Relaxed crystal structures

LaN (R3m), relaxed in r2SCAN+rVV10:
{"group": "R3m", "cell": {"a": 3.748, "c": 9.157}, "sites": [["La", "3a", 0, 0, 0], ["N", "3a", 0, 0, 0.526]]}

SrLaON (I41md), relaxed in r2SCAN+rVV10:
{"group": "I4_1md", "cell": {"a": 5.185, "c": 10.663}, "sites": [["La", "4a", 0, 0, 0], ["Sr", "4a", 0, 0, 0.498], ["N", "4a", 0, 0, 0.2224], ["O", "4a", 0, 0, 0.7465]]}

BaLaON (Cc), relaxed in r2SCAN+rVV10:
{"group": "Cc", "cell": {"a": 7.596, "b": 7.64, "c": 6.701, "beta": 124.79}, "sites": [["La", "4a", 0, 0.8778, 0], ["Ba", "4a", 0.503, 0.875, 0.0157], ["N", "4a", 0.1788, 0.8981, 0.4271], ["O", "4a", 0.7313, 0.8575, 0.5194]]}

AcN (R3m), relaxed in r2SCAN+rVV10:
{"group": "R3m", "cell": {"a": 3.907, "c": 9.56}, "sites": [["Ac", "3a", 0, 0, 0], ["N", "3a", 0, 0, 0.5286]]}

SrLa2ON2 (P3m1), relaxed in r2SCAN+rVV10:
{"group": "P3m1", "cell": {"a": 3.726, "c": 9.078}, "sites": [["Sr", "1a", 0, 0, 0], ["O", "1b", "1/3", "2/3", 0.1651], ["La", "1c", "2/3", "1/3", 0.3363], ["N", "1a", 0, 0, 0.4731], ["La", "1b", "1/3", "2/3", 0.6765], ["N", "1c", "2/3", "1/3", 0.8129]]}

KLa3O2N2 (Cm), relaxed in r2SCAN+rVV10:
{"group": "Cm", "cell": {"a": 6.463, "b": 3.727, "c": 12.418, "beta": 99.9}, "sites": [["La", "2a", 0, 0, 0], ["La", "2a", 0.7554, 0, 0.2509], ["La", "2a", 0.2535, 0, 0.7491], ["K", "2a", 0.5069, 0, 0.5], ["N", "2a", 0.3913, 0, 0.1249], ["N", "2a", 0.6402, 0, 0.8752], ["O", "2a", 0.1242, 0, 0.3463], ["O", "2a", 0.8926, 0, 0.6537]]}

CsLa3O2N2 (Cm), relaxed in r2SCAN+rVV10:
{"group": "Cm", "cell": {"a": 6.502, "b": 3.748, "c": 13.093, "beta": 99.43}, "sites": [["La", "2a", 0, 0, 0], ["La", "2a", 0.7511, 0, 0.2367], ["La", "2a", 0.2581, 0, 0.7633], ["Cs", "2a", 0.5064, 0, 0.5], ["N", "2a", 0.3906, 0, 0.1177], ["N", "2a", 0.644, 0, 0.8824], ["O", "2a", 0.1184, 0, 0.3259], ["O", "2a", 0.9, 0, 0.6742]]}

LiLa3O2N2 (Cm), relaxed in r2SCAN:
{"group": "Cm", "cell": {"a": 6.604, "b": 3.653, "c": 11.774, "beta": 103.67}, "sites": [["La", "2a", 0, 0, 0], ["La", "2a", 0.4223, 0, 0.2702], ["La", "2a", 0.567, 0, 0.7307], ["Li", "2a", 0.7793, 0, 0.4832], ["N", "2a", 0.7019, 0, 0.1457], ["N", "2a", 0.2629, 0, 0.8775], ["O", "2a", 0.1517, 0, 0.3844], ["O", "2a", 0.8529, 0, 0.6443]]}

La3MgON3 (R3m), relaxed in r2SCAN:
{"group": "R3m", "cell": {"a": 3.706, "c": 35.07}, "sites": [["La", "3a", 0, 0, 0], ["La", "3a", 0, 0, 0.4215], ["La", "3a", 0, 0, 0.5784], ["Mg", "3a", 0, 0, 0.8244], ["N", "3a", 0, 0, 0.711], ["N", "3a", 0, 0, 0.2898], ["N", "3a", 0, 0, 0.1311], ["O", "3a", 0, 0, 0.8801]]}

CaLa3ON3 (R3m), relaxed in r2SCAN+rVV10:
{"group": "R3m", "cell": {"a": 3.69, "c": 35.666}, "sites": [["Ca", "3a", 0, 0, 0], ["O", "3a", 0, 0, 0.3724], ["La", "3a", 0, 0, 0.7484], ["N", "3a", 0, 0, 0.1177], ["La", "3a", 0, 0, 0.5021], ["N", "3a", 0, 0, 0.8712], ["La", "3a", 0, 0, 0.2556], ["N", "3a", 0, 0, 0.6247]]}

BaLa2ON2 (Cm), relaxed in r2SCAN:
{"group": "Cm", "cell": {"a": 12.601, "b": 3.676, "c": 5.857, "beta": 117.61}, "sites": [["Ba", "2a", 0, 0, 0], ["La", "2a", 0.3313, 0, 0.3385], ["La", "2a", 0.6612, 0, 0.6714], ["N", "2a", 0.0086, 0, 0.4801], ["O", "2a", 0.3183, 0, 0.7327], ["N", "2a", 0.6918, 0, 0.106]]}

CaLa4ON4 (R3m), relaxed in r2SCAN+rVV10:
{"group": "R3m", "cell": {"a": 3.703, "c": 44.817}, "sites": [["Ca", "3a", 0, 0, 0], ["O", "3a", 0, 0, 0.6979], ["La", "3a", 0, 0, 0.3982], ["N", "3a", 0, 0, 0.0936], ["La", "3a", 0, 0, 0.8006], ["N", "3a", 0, 0, 0.4958], ["La", "3a", 0, 0, 0.2028], ["N", "3a", 0, 0, 0.898], ["La", "3a", 0, 0, 0.605], ["N", "3a", 0, 0, 0.3001]]}

CaLa3ON3 (Pmm2), relaxed in r2SCAN+rVV10:
{"group": "Pmm2", "cell": {"a": 3.703, "b": 10.267, "c": 3.7}, "sites": [["Ca", "1a", 0, 0, 0], ["O", "1c", 0.5, 0, 0.5479], ["La", "2h", 0.5, 0.2421, 0.5011], ["N", "2g", 0, 0.2436, 0.0374], ["La", "1b", 0, 0.5, -0.0012], ["N", "1d", 0.5, 0.5, 0.5355]]}

CaLa3ON3 (R3m), relaxed in r2SCAN+rVV10:
{"group": "R3m", "cell": {"a": 3.687, "c": 71.35}, "sites": [["Ca", "3a", 0, 0, 0], ["O", "3a", 0, 0, 0.6864], ["Ca", "3a", 0, 0, 0.3698], ["O", "3a", 0, 0, 0.0562], ["La", "3a", 0, 0, 0.7441], ["N", "3a", 0, 0, 0.4288], ["La", "3a", 0, 0, 0.1209], ["N", "3a", 0, 0, 0.8056], ["La", "3a", 0, 0, 0.4976], ["N", "3a", 0, 0, 0.1823], ["La", "3a", 0, 0, 0.8744], ["N", "3a", 0, 0, 0.559], ["La", "3a", 0, 0, 0.2511], ["N", "3a", 0, 0, 0.9357], ["La", "3a", 0, 0, 0.6278], ["N", "3a", 0, 0, 0.3124]]}

CaLa3ON3 (I-43m), relaxed in r2SCAN+rVV10:
{"group": "I-43m", "cell": {"a": 10.376}, "sites": [["Ca", "8c", 0.12, 0.12, 0.12], ["O", "8c", 0.8831, 0.8831, 0.8831], ["N", "24g", 0.1223, 0.1223, 0.382], ["La", "24g", 0.1245, 0.1245, 0.6258]]}
